Relaxed structures from a DFT study of Cl on O's site in amorphous In-Zn oxide (In:Zn = 1:5)

They can include metastable forms and reference structures, such as a clean host or a free molecule. Learned potentials proposed many of the starting structures, and made any amorphous part.

A periodic cell (ClIn12O77Zn60, charge +1), relaxed in r2SCAN:
150
Lattice="12.1805 0 0 0 12.1805 0 0 0 12.1805" pbc="T T T"
O 9.49 1.463 0.309
O 4.821 10.509 0.255
Zn 1.155 11.942 0.307
O 0.859 1.732 0.813
Zn 5.026 2.709 0.811
Zn 6.591 10.93 0.796
Zn 8.96 9.076 0.875
Zn 7.736 1.172 1.07
In 1.222 4.156 1.232
O 1.149 6.286 1.241
Zn 10.791 6.963 1.168
O 8.734 7.157 1.242
O 4.269 0.958 1.279
O 11.09 8.984 1.349
O 11.183 3.882 1.356
Zn 3.065 6.643 1.351
In 11.023 1.743 1.539
O 3.345 3.57 1.608
Zn 7.717 4.539 1.598
O 6.796 2.739 1.658
O 6.051 5.65 1.693
O 4.341 8.134 1.696
Zn 0.949 9.031 1.683
O 1.877 10.776 1.67
O 7.229 9.357 1.804
Zn 3.734 10.085 1.788
Zn 2.647 1.743 2.038
Zn 6.531 7.505 2.147
O 9.528 11.585 2.542
O 6.787 12.123 2.492
Zn 4.662 4.661 2.77
Zn 10.817 10.174 2.95
O 10.875 6.401 3.007
Zn 4.973 0.274 3.094
Zn 10.553 4.469 3.197
O 1.012 4.27 3.341
O 3.349 5.944 3.31
Zn 0.663 6.311 3.304
O 1.661 8.158 3.336
O 8.583 4.207 3.401
Zn 9.17 7.304 3.428
In 7.811 10.562 3.49
O 10.922 1.89 3.579
Zn 7.095 2.579 3.555
Zn 3.683 7.832 3.64
O 3.968 10.795 3.58
Zn 1.921 11.243 3.606
O 1.952 1.089 3.688
O 7.269 7.009 3.973
O 9.37 9.186 3.97
Zn 9.601 0.557 4.092
O 0.169 10.433 4.072
O 5.787 3.924 4.19
In 0.559 2.605 4.494
Zn 7.267 5.183 4.626
O 4.88 0.941 4.948
O 8.036 1.617 4.938
Zn 2.542 5.093 4.923
O 11.119 4.023 5.224
O 4.568 8.276 5.248
In 0.937 8.562 5.266
O 6.821 10.084 5.305
Zn 4.771 10.302 5.287
O 0.952 6.332 5.379
Zn 6.544 8.041 5.458
O 2.627 3.146 5.631
O 9.956 11.632 5.623
In 2.884 0.933 5.718
In 9.376 3.055 5.7
Zn 4.664 3.502 5.688
Cl 9.867 6.959 5.819
Zn 9.677 9.572 5.846
O 2.098 11.125 5.796
In 12.117 11.479 5.964
O 0.493 1.333 6.131
Zn 6.386 0.99 6.167
O 4.029 5.316 6.332
O 8.006 4.469 6.431
O 11.613 9.332 6.447
In 11.8 5.397 6.673
Zn 3.765 7.227 6.715
O 2.14 8.315 7.006
O 5.588 2.568 7.162
O 7.061 7.47 7.211
Zn 2.856 10.154 7.348
Zn 6.898 10.334 7.338
O 4.745 10.527 7.281
O 9.97 2.162 7.525
In 9.338 0.055 7.582
Zn 2.401 3.255 7.64
O 7.243 0.115 7.67
O 2.921 1.222 7.811
Zn 11.956 2.122 7.774
In 8.487 6.074 7.836
O 9.03 9.961 7.755
Zn 7.142 3.407 7.888
O 0.623 3.98 7.894
O 11.396 11.647 7.985
Zn 4.824 4.998 8.159
Zn 10.981 9.769 8.239
O 10.555 5.689 8.367
O 4.398 6.866 8.567
Zn 4.577 1.787 8.706
Zn 1.065 8.364 8.682
O 6.743 5.157 8.934
O 1.699 10.33 8.909
O 3.725 3.639 9.025
Zn 2.009 0.133 9.143
In 6.25 7.583 9.165
O 6.653 9.66 9.248
Zn 4.907 10.58 9.3
O 0.533 1.398 9.446
O 7.673 2.521 9.538
Zn 9.628 2.381 9.647
O 1.296 6.608 9.649
O 9.453 0.387 9.726
Zn 0.257 4.762 9.681
O 8.58 7.341 9.734
O 11.513 8.686 9.661
Zn 8.549 9.422 9.674
Zn 7.139 0.591 9.831
Zn 10.566 7.013 9.813
Zn 11.461 12.132 9.848
O 5.121 0.325 9.881
Zn 3.179 7.167 10.008
O 3.933 9.028 10.266
O 11.03 3.423 10.434
Zn 7.009 3.975 10.619
Zn 3.345 4.242 10.837
Zn 2.288 9.961 10.79
O 2.476 11.929 11.048
Zn 0.491 2.369 11.063
O 1.461 4.051 11.27
O 6.251 7.305 11.308
O 5.243 3.833 11.44
O 9.37 9.863 11.361
Zn 11.448 9.566 11.527
O 11.068 6.28 11.553
Zn 8.157 6.708 11.59
Zn 0.841 6.887 11.552
Zn 9.407 11.856 11.626
Zn 4.29 0.075 11.676
O 3.509 6.136 11.653
O 11.612 11.539 11.653
O 7.363 12.139 11.718
Zn 10.246 4.427 11.889
O 8.303 4.749 11.893
Zn 4.973 8.654 11.905
O 1.167 8.809 11.885
Zn 5.377 5.712 12.066

A periodic cell (ClIn12O77Zn60, charge +1), relaxed in HSE06:
150
Lattice="12.1805 0 0 0 12.1805 0 0 0 12.1805" pbc="T T T"
O 9.493 1.433 0.349
O 4.823 10.511 0.256
Zn 1.139 11.948 0.297
O 0.849 1.74 0.809
Zn 5.019 2.716 0.832
Zn 6.585 10.912 0.806
Zn 8.997 9.094 0.882
Zn 7.737 1.134 1.098
In 1.21 4.161 1.221
O 1.105 6.275 1.225
Zn 10.771 6.962 1.185
O 8.72 7.162 1.195
O 4.256 0.965 1.277
O 11.175 3.894 1.329
Zn 3.004 6.651 1.324
O 11.071 8.986 1.37
In 11.031 1.781 1.527
O 3.335 3.589 1.611
Zn 7.709 4.498 1.575
O 4.18 8.171 1.644
O 6.793 2.712 1.666
O 6.064 5.661 1.701
Zn 0.933 9.041 1.691
O 1.838 10.794 1.678
O 7.259 9.346 1.807
Zn 3.693 10.117 1.768
Zn 2.642 1.762 2.034
Zn 6.808 7.423 2.12
O 6.774 12.09 2.502
O 9.495 11.563 2.578
Zn 4.655 4.703 2.783
O 10.879 6.382 3.019
Zn 10.815 10.186 2.976
Zn 4.965 0.263 3.094
Zn 10.567 4.443 3.197
O 0.954 4.246 3.314
O 3.305 5.944 3.315
Zn 0.677 6.293 3.31
O 8.589 4.197 3.378
O 1.621 8.151 3.351
In 7.806 10.541 3.49
O 10.936 1.895 3.556
Zn 7.104 2.608 3.565
Zn 9.268 7.301 3.576
Zn 3.683 7.837 3.593
O 3.954 10.793 3.579
Zn 1.914 11.258 3.614
O 1.961 1.106 3.693
O 7.354 6.991 4.008
O 9.38 9.196 4.007
Zn 9.615 0.568 4.092
O 0.17 10.445 4.09
O 5.789 3.947 4.191
In 0.562 2.597 4.486
Zn 7.302 5.162 4.63
O 4.879 0.96 4.943
O 8.054 1.637 4.939
Zn 2.545 5.114 4.962
O 11.109 4.006 5.241
O 4.581 8.25 5.212
In 0.921 8.543 5.269
O 6.823 10.073 5.295
Zn 4.772 10.271 5.273
O 0.934 6.314 5.4
Zn 6.555 8.031 5.452
O 2.63 3.154 5.625
O 9.977 11.663 5.637
In 2.895 0.949 5.71
In 9.386 3.042 5.731
Zn 4.67 3.506 5.686
O 2.1 11.164 5.798
Cl 9.915 6.994 5.895
Zn 9.695 9.621 5.865
In 12.131 11.49 5.969
O 0.488 1.344 6.12
Zn 6.393 1.002 6.155
O 4.031 5.316 6.345
O 8.033 4.463 6.44
O 11.636 9.351 6.448
In 11.794 5.366 6.682
Zn 3.785 7.238 6.707
O 2.144 8.316 6.979
O 5.594 2.571 7.158
O 7.059 7.443 7.21
Zn 2.844 10.159 7.325
Zn 6.888 10.352 7.331
O 4.741 10.507 7.272
O 9.974 2.155 7.537
In 9.344 0.056 7.591
Zn 2.409 3.253 7.637
O 7.257 0.119 7.652
O 2.921 1.223 7.8
Zn 11.964 2.113 7.772
In 8.479 6.063 7.843
O 9.041 9.981 7.763
Zn 7.14 3.405 7.893
O 0.629 3.976 7.895
O 11.403 11.662 7.981
Zn 4.819 5.007 8.169
Zn 10.992 9.788 8.234
O 10.542 5.667 8.362
O 4.408 6.879 8.565
Zn 4.575 1.782 8.694
Zn 1.071 8.364 8.663
O 6.747 5.145 8.928
O 1.709 10.328 8.9
O 3.728 3.639 9.029
Zn 2.009 0.133 9.141
In 6.252 7.587 9.159
O 6.651 9.649 9.228
Zn 4.906 10.563 9.297
O 0.54 1.399 9.449
O 7.667 2.514 9.541
Zn 9.621 2.383 9.637
O 1.299 6.617 9.648
O 11.515 8.681 9.638
O 9.455 0.39 9.724
Zn 0.277 4.755 9.679
O 8.574 7.336 9.71
Zn 8.542 9.417 9.666
Zn 7.134 0.591 9.85
Zn 10.563 7.015 9.788
Zn 11.456 12.151 9.845
O 5.119 0.318 9.875
Zn 3.189 7.163 10.01
O 3.923 9.025 10.278
O 11.028 3.42 10.428
Zn 6.995 3.965 10.616
Zn 3.351 4.236 10.844
Zn 2.282 9.961 10.785
O 2.469 11.926 11.049
Zn 0.487 2.376 11.06
O 1.461 4.048 11.271
O 6.239 7.305 11.292
O 9.375 9.856 11.347
O 5.245 3.84 11.46
O 11.04 6.305 11.548
Zn 0.806 6.908 11.539
Zn 11.442 9.568 11.514
O 3.504 6.123 11.647
Zn 8.148 6.695 11.552
O 11.606 11.535 11.64
Zn 9.408 11.853 11.619
Zn 4.283 0.064 11.675
O 7.37 12.122 11.728
Zn 10.246 4.447 11.863
O 8.296 4.74 11.879
Zn 4.933 8.631 11.938
O 1.145 8.82 11.888
Zn 5.366 5.725 12.081
